Relaxed structures from a DFT study of Mn on Au's site at the 1/2⟨110⟩ 60° dislocation in Au (Fm-3m)

They can include metastable forms and reference structures, such as a clean host or a free molecule. Learned potentials proposed many of the starting structures, and made any amorphous part.

The defect in the dipole's cell (Au629Mn, net moment 4.2 μB), relaxed in PBEsol with the first 426 atoms held:
630
Lattice="43.9403 0 -0.7218 1.2405 28.2963 0.7132 0 0 8.6613" pbc="T T T"
Au 20.598 1.246 -0.286
Au 27.482 3.318 -0.309
Au 32.586 3.256 -0.284
Au 22.343 3.484 -0.265
Au 42.462 10.467 -0.264
Au 44.093 12.923 -0.321
Au 37.706 3.279 -0.156
Au 29.203 5.614 -0.243
Au 34.266 5.583 -0.192
Au 24.117 5.735 -0.234
Au 30.933 7.942 -0.177
Au 25.957 8.037 -0.189
Au 40.888 8.031 -0.162
Au 41.219 1.049 -0.068
Au 39.33 5.637 -0.109
Au 35.922 7.942 -0.146
Au 42.842 3.41 -0.025
Au 19.93 20.302 0.224
Au 3.418 10.666 0.269
Au 1.867 8.208 0.388
Au 1.799 15.387 0.369
Au 20.11 27.293 0.397
Au 0.494 5.775 0.713
Au 44.384 24.811 0.692
Au 2.457 1.239 0.805
Au 4.097 3.591 0.917
Au 23.183 1.144 1.118
Au 7.662 1.351 1.085
Au 30.035 3.273 1.136
Au 18.012 1.334 1.193
Au 12.848 1.4 1.218
Au 35.143 3.259 1.212
Au 24.919 3.391 1.15
Au 19.751 3.582 1.217
Au 31.735 5.588 1.218
Au 26.666 5.664 1.198
Au 21.545 5.822 1.233
Au 5.761 5.899 1.224
Au 43.357 8.107 1.224
Au 40.011 10.398 1.245
Au 41.647 12.837 1.196
Au 43.294 15.285 1.17
Au 38.634 0.983 1.28
Au 9.334 3.659 1.262
Au 14.542 3.7 1.284
Au 36.798 5.597 1.295
Au 16.305 5.97 1.303
Au 33.429 7.931 1.283
Au 28.44 7.978 1.257
Au 38.409 7.977 1.301
Au 23.492 8.119 1.263
Au 18.646 8.322 1.307
Au 25.274 10.454 1.323
Au 43.805 1.14 1.448
Au 40.27 3.332 1.357
Au 41.872 5.698 1.374
Au 11.007 5.981 1.366
Au 9.122 8.33 1.445
Au 13.89 8.419 1.369
Au 20.42 10.669 1.357
Au 15.572 10.831 1.417
Au 22.11 13.006 1.426
Au 10.721 10.801 1.496
Au 12.356 13.234 1.533
Au 17.24 13.196 1.471
Au 18.917 15.545 1.533
Au 4.005 22.616 1.545
Au 2.067 27.171 1.468
Au 5.866 10.718 1.619
Au 7.485 13.149 1.627
Au 9.132 15.587 1.625
Au 14.023 15.634 1.564
Au 20.619 17.889 1.6
Au 10.79 18.008 1.618
Au 15.715 18.008 1.606
Au 7.477 20.34 1.625
Au 12.456 20.394 1.639
Au 9.081 22.722 1.625
Au 5.604 24.982 1.56
Au 7.237 27.334 1.633
Au 4.296 8.295 1.67
Au 4.246 15.476 1.737
Au 5.88 17.917 1.686
Au 2.531 20.204 1.712
Au 17.445 20.357 1.665
Au 14.144 22.739 1.703
Au 19.211 22.674 1.725
Au 10.732 25.063 1.705
Au 0.971 10.565 1.813
Au 2.598 13.026 1.765
Au 0.98 17.745 1.847
Au 20.953 24.951 1.775
Au 15.841 25.058 1.786
Au 22.688 27.201 1.808
Au 12.407 27.382 1.825
Au 17.54 27.356 1.858
Au 43.414 27.073 2.108
Au 1.488 3.501 2.22
Au 3.093 5.848 2.314
Au 5.052 1.319 2.366
Au 20.598 1.246 2.601
Au 10.262 1.38 2.627
Au 27.482 3.318 2.578
Au 32.586 3.256 2.603
Au 22.343 3.484 2.622
Au 6.723 3.623 2.591
Au 29.203 5.614 2.644
Au 42.462 10.467 2.623
Au 44.093 12.923 2.566
Au 44.024 20.101 2.555
Au 15.429 1.388 2.66
Au 37.706 3.279 2.731
Au 11.938 3.695 2.737
Au 17.148 3.66 2.698
Au 34.266 5.583 2.695
Au 24.117 5.735 2.653
Au 18.942 5.908 2.709
Au 30.933 7.942 2.711
Au 35.922 7.942 2.741
Au 25.957 8.037 2.698
Au 40.888 8.031 2.725
Au 21.054 8.219 2.725
Au 41.219 1.049 2.819
Au 39.33 5.637 2.779
Au 8.383 5.939 2.796
Au 13.651 5.997 2.784
Au 11.514 8.386 2.846
Au 16.263 8.397 2.781
Au 22.843 10.556 2.78
Au 17.998 10.77 2.828
Au 42.842 3.41 2.863
Au 13.146 10.839 2.897
Au 19.678 13.114 2.891
Au 14.798 13.238 2.943
Au 1.439 22.538 2.922
Au 3.031 24.902 2.941
Au 6.713 8.3 2.967
Au 8.297 10.752 2.992
Au 9.92 13.196 3.019
Au 11.576 15.624 3.033
Au 16.472 15.608 2.99
Au 18.173 17.963 3.049
Au 6.548 22.679 3.028
Au 4.653 27.264 2.984
Au 5.044 13.1 3.134
Au 6.69 15.538 3.118
Au 8.333 17.971 3.086
Au 13.252 18.023 3.052
Au 4.998 20.283 3.091
Au 19.93 20.302 3.111
Au 9.963 20.378 3.069
Au 14.952 20.387 3.098
Au 11.613 22.74 3.112
Au 8.168 25.039 3.072
Au 3.418 10.666 3.156
Au 3.428 17.845 3.199
Au 16.676 22.719 3.165
Au 18.393 25.019 3.232
Au 13.289 25.069 3.204
Au 9.827 27.364 3.191
Au 1.867 8.208 3.275
Au 1.799 15.387 3.256
Au 20.11 27.293 3.284
Au 14.975 27.384 3.3
Au 0.494 5.775 3.6
Au 44.384 24.811 3.579
Au 2.457 1.239 3.692
Au 4.097 3.591 3.804
Au 23.183 1.144 4.005
Au 7.662 1.351 3.972
Au 30.035 3.273 4.023
Au 24.919 3.391 4.037
Au 18.012 1.334 4.08
Au 12.848 1.4 4.105
Au 35.143 3.259 4.099
Au 19.751 3.582 4.104
Au 9.334 3.659 4.149
Au 31.735 5.588 4.105
Au 26.666 5.664 4.085
Au 21.545 5.822 4.12
Au 5.761 5.899 4.111
Au 28.44 7.978 4.144
Au 43.357 8.107 4.111
Au 40.011 10.398 4.132
Au 41.647 12.837 4.083
Au 43.294 15.285 4.057
Au 38.634 0.983 4.167
Au 40.27 3.332 4.244
Au 14.542 3.7 4.171
Au 36.798 5.597 4.182
Au 16.305 5.97 4.191
Au 33.429 7.931 4.17
Au 38.409 7.977 4.188
Au 23.492 8.119 4.15
Au 18.646 8.322 4.194
Au 25.274 10.454 4.21
Au 20.42 10.669 4.245
Au 43.805 1.14 4.335
Au 41.872 5.698 4.261
Au 11.007 5.981 4.253
Au 9.122 8.33 4.332
Au 13.89 8.419 4.257
Au 15.572 10.831 4.304
Au 22.11 13.006 4.313
Au 10.721 10.801 4.383
Au 12.356 13.234 4.42
Au 17.24 13.196 4.358
Au 18.917 15.545 4.42
Au 4.005 22.616 4.433
Au 5.604 24.982 4.447
Au 2.067 27.171 4.355
Au 5.866 10.718 4.506
Au 7.485 13.149 4.514
Au 9.132 15.587 4.512
Au 14.023 15.634 4.451
Au 20.619 17.889 4.487
Au 10.79 18.008 4.505
Au 15.715 18.008 4.493
Au 7.477 20.34 4.512
Au 12.456 20.394 4.526
Au 9.081 22.722 4.512
Au 7.237 27.334 4.52
Au 4.296 8.295 4.557
Au 4.246 15.476 4.624
Au 5.88 17.917 4.573
Au 2.531 20.204 4.599
Au 17.445 20.357 4.552
Au 14.144 22.739 4.59
Au 19.211 22.674 4.612
Au 10.732 25.063 4.592
Au 0.971 10.565 4.7
Au 2.598 13.026 4.652
Au 0.98 17.745 4.734
Au 20.953 24.951 4.662
Au 15.841 25.058 4.673
Au 22.688 27.201 4.695
Au 12.407 27.382 4.712
Au 17.54 27.356 4.746
Au 43.414 27.073 4.996
Au 1.488 3.501 5.107
Au 3.093 5.848 5.201
Au 5.052 1.319 5.253
Au 44.024 20.101 5.442
Au 20.598 1.246 5.488
Au 10.262 1.38 5.514
Au 15.429 1.388 5.547
Au 27.482 3.318 5.465
Au 32.586 3.256 5.49
Au 22.343 3.484 5.51
Au 6.723 3.623 5.478
Au 29.203 5.614 5.531
Au 24.117 5.735 5.54
Au 42.462 10.467 5.51
Au 44.093 12.923 5.453
Au 37.706 3.279 5.618
Au 11.938 3.695 5.624
Au 17.148 3.66 5.586
Au 34.266 5.583 5.582
Au 18.942 5.908 5.596
Au 30.933 7.942 5.598
Au 35.922 7.942 5.628
Au 25.957 8.037 5.586
Au 40.888 8.031 5.612
Au 21.054 8.219 5.612
Au 41.219 1.049 5.706
Au 39.33 5.637 5.666
Au 8.383 5.94 5.683
Au 13.651 5.997 5.671
Au 11.514 8.386 5.733
Au 16.263 8.397 5.668
Au 22.843 10.556 5.667
Au 17.998 10.77 5.715
Au 42.842 3.41 5.75
Au 13.145 10.839 5.784
Au 19.678 13.114 5.778
Au 14.798 13.238 5.83
Au 1.439 22.538 5.809
Au 3.031 24.902 5.828
Au 6.713 8.3 5.855
Au 8.297 10.752 5.879
Au 9.92 13.196 5.906
Au 11.576 15.624 5.92
Au 16.472 15.608 5.877
Au 13.252 18.023 5.939
Au 18.173 17.963 5.936
Au 6.548 22.679 5.916
Au 4.653 27.264 5.871
Au 3.418 10.666 6.043
Au 5.044 13.1 6.021
Au 6.69 15.538 6.005
Au 8.333 17.971 5.973
Au 4.998 20.283 5.978
Au 19.93 20.302 5.998
Au 9.963 20.378 5.956
Au 14.952 20.387 5.985
Au 11.613 22.74 5.999
Au 8.168 25.039 5.959
Au 1.799 15.387 6.143
Au 3.428 17.845 6.086
Au 16.676 22.719 6.052
Au 18.393 25.019 6.119
Au 13.289 25.069 6.091
Au 9.827 27.364 6.078
Au 1.867 8.208 6.162
Au 20.11 27.293 6.171
Au 14.975 27.384 6.187
Au 0.494 5.775 6.487
Au 44.384 24.811 6.466
Au 2.457 1.239 6.579
Au 4.097 3.591 6.692
Au 23.183 1.144 6.893
Au 7.662 1.351 6.859
Au 30.035 3.273 6.91
Au 24.919 3.391 6.925
Au 43.294 15.285 6.944
Au 18.012 1.334 6.968
Au 12.848 1.4 6.992
Au 35.143 3.259 6.987
Au 19.751 3.582 6.991
Au 9.334 3.659 7.037
Au 31.735 5.588 6.992
Au 26.666 5.664 6.973
Au 21.545 5.822 7.007
Au 5.761 5.899 6.998
Au 28.44 7.978 7.031
Au 23.492 8.119 7.038
Au 43.357 8.107 6.999
Au 40.011 10.398 7.019
Au 41.647 12.837 6.971
Au 38.634 0.983 7.053
Au 40.27 3.332 7.131
Au 14.542 3.7 7.058
Au 36.798 5.597 7.069
Au 41.872 5.698 7.149
Au 11.007 5.981 7.14
Au 16.305 5.97 7.078
Au 33.429 7.931 7.057
Au 38.409 7.977 7.075
Au 18.646 8.322 7.081
Au 13.89 8.419 7.144
Au 25.274 10.454 7.098
Au 20.42 10.669 7.131
Au 43.805 1.14 7.223
Au 9.122 8.33 7.219
Au 15.572 10.831 7.191
Au 22.11 13.006 7.2
Au 17.24 13.196 7.245
Au 2.067 27.171 7.242
Au 10.721 10.801 7.27
Au 12.356 13.234 7.307
Au 18.917 15.545 7.307
Au 14.023 15.634 7.338
Au 4.005 22.616 7.32
Au 5.604 24.982 7.334
Au 4.296 8.295 7.444
Au 5.866 10.718 7.393
Au 7.485 13.149 7.402
Au 9.132 15.587 7.399
Au 20.619 17.889 7.374
Au 10.79 18.008 7.392
Au 15.715 18.008 7.38
Au 7.477 20.34 7.399
Au 12.456 20.394 7.413
Au 17.445 20.357 7.439
Au 9.081 22.722 7.399
Au 7.237 27.334 7.407
Au 2.598 13.026 7.539
Au 4.246 15.476 7.511
Au 5.88 17.917 7.461
Au 2.531 20.204 7.486
Au 14.144 22.739 7.477
Au 19.211 22.674 7.499
Au 20.953 24.951 7.549
Au 10.732 25.063 7.479
Au 0.971 10.565 7.586
Au 0.98 17.745 7.621
Au 15.841 25.058 7.56
Au 22.688 27.201 7.582
Au 12.407 27.382 7.599
Au 17.54 27.356 7.633
Au 43.414 27.073 7.883
Au 1.488 3.502 7.994
Au 5.052 1.319 8.14
Au 3.093 5.848 8.088
Au 44.024 20.101 8.33
Au 10.262 1.38 8.401
Au 15.429 1.388 8.434
Au 6.723 3.623 8.365
Au 11.938 3.695 8.511
Au 17.148 3.66 8.472
Au 18.942 5.908 8.483
Au 21.054 8.219 8.499
Au 8.383 5.939 8.569
Au 13.651 5.997 8.558
Au 11.514 8.386 8.62
Au 16.263 8.397 8.555
Au 22.843 10.556 8.554
Au 17.998 10.77 8.602
Au 6.713 8.3 8.741
Au 13.146 10.839 8.671
Au 19.678 13.114 8.665
Au 14.798 13.238 8.717
Au 1.439 22.538 8.695
Au 3.031 24.902 8.715
Au 8.297 10.752 8.766
Au 9.92 13.196 8.793
Au 11.576 15.624 8.807
Au 16.472 15.608 8.764
Au 13.252 18.023 8.826
Au 18.173 17.963 8.823
Au 9.963 20.378 8.843
Au 6.548 22.679 8.802
Au 8.168 25.039 8.846
Au 4.653 27.264 8.757
Au 5.044 13.1 8.908
Au 6.69 15.538 8.892
Au 8.333 17.971 8.86
Au 4.998 20.283 8.865
Au 14.952 20.387 8.872
Au 11.613 22.74 8.886
Au 16.676 22.719 8.939
Au 3.428 17.845 8.973
Au 18.393 25.019 9.006
Au 13.289 25.069 8.977
Au 9.827 27.364 8.965
Au 14.975 27.384 9.074
Au 30.898 0.943 -0.378
Au 25.764 1.048 -0.359
Au 36.044 0.956 -0.277
Au 37.557 10.347 -0.157
Au 39.202 12.779 -0.186
Au 40.847 15.216 -0.2
Au 42.471 17.647 -0.218
Au 32.637 10.307 -0.128
Au 27.72 10.377 -0.126
Au 29.423 12.734 -0.066
Au 34.316 12.703 -0.105
Au 35.972 15.126 -0.088
Au 37.596 17.57 -0.058
Au 24.542 12.894 -0.036
Au 31.098 15.11 -0.018
Au 26.218 15.232 0.035
Au 32.747 17.526 0.02
Au 39.171 20.022 -0.028
Au 21.354 15.452 0.074
Au 27.901 17.577 0.099
Au 23.053 17.792 0.144
Au 29.68 19.944 0.114
Au 34.336 19.947 0.059
Au 32.212 22.271 0.114
Au 37.486 22.379 0.126
Au 24.851 20.128 0.2
Au 26.927 22.432 0.215
Au 33.921 24.619 0.191
Au 28.722 24.675 0.225
Au 21.758 22.606 0.271
Au 39.145 24.696 0.319
Au 23.528 24.861 0.304
Au 30.445 26.937 0.265
Au 35.605 26.938 0.291
Au 25.274 27.098 0.325
Au 40.817 26.999 0.544
Au 42.773 22.468 0.581
Au 33.465 0.94 1.093
Au 28.334 0.977 1.065
Au 30.175 10.326 1.317
Au 35.1 10.313 1.307
Au 36.76 12.733 1.305
Au 38.407 15.17 1.305
Au 40.025 17.601 1.317
Au 41.594 20.023 1.272
Au 31.869 12.701 1.361
Au 26.978 12.797 1.392
Au 33.536 15.096 1.395
Au 35.169 17.527 1.433
Au 28.655 15.144 1.455
Au 23.786 15.342 1.5
Au 30.32 17.501 1.515
Au 32.01 19.892 1.535
Au 36.759 19.99 1.487
Au 25.478 17.68 1.568
Au 27.264 20.022 1.615
Au 34.864 22.338 1.563
Au 29.551 22.358 1.621
Au 31.327 24.615 1.638
Au 22.4 20.224 1.659
Au 40.107 22.419 1.682
Au 24.324 22.521 1.693
Au 36.532 24.659 1.657
Au 26.118 24.761 1.709
Au 33.02 26.921 1.704
Au 27.86 27.004 1.732
Au 38.204 26.967 1.827
Au 41.771 24.726 1.987
Au 30.898 0.941 2.509
Au 25.764 1.049 2.528
Au 36.043 0.955 2.61
Au 37.557 10.347 2.73
Au 39.202 12.779 2.701
Au 40.848 15.215 2.687
Au 42.472 17.648 2.669
Au 32.637 10.306 2.759
Au 27.719 10.376 2.762
Au 29.421 12.728 2.822
Au 34.317 12.696 2.782
Au 35.971 15.126 2.798
Au 37.592 17.571 2.827
Au 24.541 12.894 2.851
Au 31.097 15.092 2.873
Au 26.218 15.232 2.923
Au 32.75 17.483 2.921
Au 39.179 20.021 2.857
Au 21.355 15.453 2.962
Au 27.897 17.575 2.987
Au 23.055 17.791 3.032
Au 29.647 19.937 3.027
Au 34.372 19.935 2.974
Au 32.208 22.316 3.026
Au 37.487 22.377 3.012
Au 24.841 20.127 3.087
Au 26.918 22.43 3.103
Au 33.923 24.621 3.073
Au 28.721 24.675 3.112
Au 21.756 22.605 3.159
Au 39.145 24.696 3.206
Au 23.528 24.86 3.191
Au 30.441 26.942 3.152
Au 35.604 26.938 3.178
Au 25.273 27.098 3.212
Au 40.817 26.998 3.431
Au 42.774 22.468 3.468
Au 33.464 0.94 3.981
Au 28.334 0.977 3.954
Au 30.175 10.325 4.205
Au 35.1 10.312 4.196
Au 36.76 12.733 4.191
Au 38.407 15.17 4.191
Au 40.024 17.602 4.202
Au 41.594 20.023 4.163
Au 31.869 12.696 4.251
Au 26.978 12.797 4.28
Au 28.655 15.144 4.344
Au 33.536 15.092 4.285
Au 35.17 17.524 4.325
Au 23.787 15.343 4.387
Au 30.321 17.5 4.397
Au 36.761 19.989 4.377
Au 34.863 22.338 4.446
Au 25.48 17.681 4.458
Au 32.005 19.896 4.465
Au 27.265 20.024 4.505
Au 22.4 20.224 4.55
Au 29.547 22.361 4.504
Au 31.328 24.612 4.529
Au 36.532 24.659 4.544
Au 40.107 22.418 4.568
Au 24.325 22.521 4.58
Au 26.119 24.76 4.596
Au 33.019 26.919 4.592
Au 27.86 27.004 4.618
Au 38.204 26.967 4.714
Au 41.771 24.726 4.874
Au 30.898 0.942 5.396
Au 25.764 1.047 5.415
Au 36.044 0.955 5.497
Au 32.637 10.305 5.647
Au 37.557 10.348 5.617
Au 27.72 10.376 5.649
Au 39.202 12.78 5.588
Au 40.847 15.216 5.574
Au 42.471 17.648 5.556
Au 29.422 12.732 5.711
Au 34.316 12.701 5.67
Au 24.542 12.895 5.738
Au 35.972 15.125 5.685
Au 37.596 17.569 5.713
Au 39.171 20.022 5.746
Au 31.097 15.104 5.763
Au 26.219 15.234 5.81
Au 21.355 15.453 5.848
Au 32.747 17.515 5.822
Au 27.904 17.579 5.876
Au 23.054 17.792 5.919
Au 29.68 19.951 5.936
Au 34.341 19.95 5.888
Au 32.209 22.271 5.935
Au 37.485 22.379 5.899
Au 24.851 20.128 5.973
Au 26.927 22.433 5.993
Au 21.758 22.606 6.046
Au 33.92 24.618 5.956
Au 28.722 24.676 6.001
Au 30.446 26.936 6.039
Au 39.145 24.695 6.093
Au 23.528 24.861 6.078
Au 35.604 26.938 6.065
Au 25.274 27.098 6.099
Au 40.817 26.998 6.318
Au 42.773 22.468 6.355
Au 28.335 0.975 6.84
Au 33.465 0.94 6.868
Au 41.591 20.023 7.048
Au 30.176 10.327 7.092
Au 35.1 10.315 7.082
Au 31.869 12.701 7.137
Au 36.76 12.733 7.079
Au 38.407 15.17 7.079
Au 40.025 17.601 7.091
Au 26.978 12.798 7.167
Au 33.535 15.101 7.171
Au 28.657 15.152 7.231
Au 35.179 17.522 7.207
Au 23.787 15.343 7.274
Au 30.338 17.541 7.287
Au 25.479 17.68 7.343
Mn 32.01 19.887 7.326
Au 36.757 19.991 7.264
Au 34.861 22.352 7.337
Au 27.269 20.022 7.391
Au 22.404 20.225 7.435
Au 29.576 22.37 7.394
Au 31.343 24.616 7.415
Au 36.532 24.661 7.431
Au 40.107 22.418 7.456
Au 24.327 22.522 7.467
Au 26.119 24.761 7.484
Au 33.024 26.922 7.479
Au 27.861 27.005 7.506
Au 38.205 26.967 7.601
Au 41.771 24.726 7.76
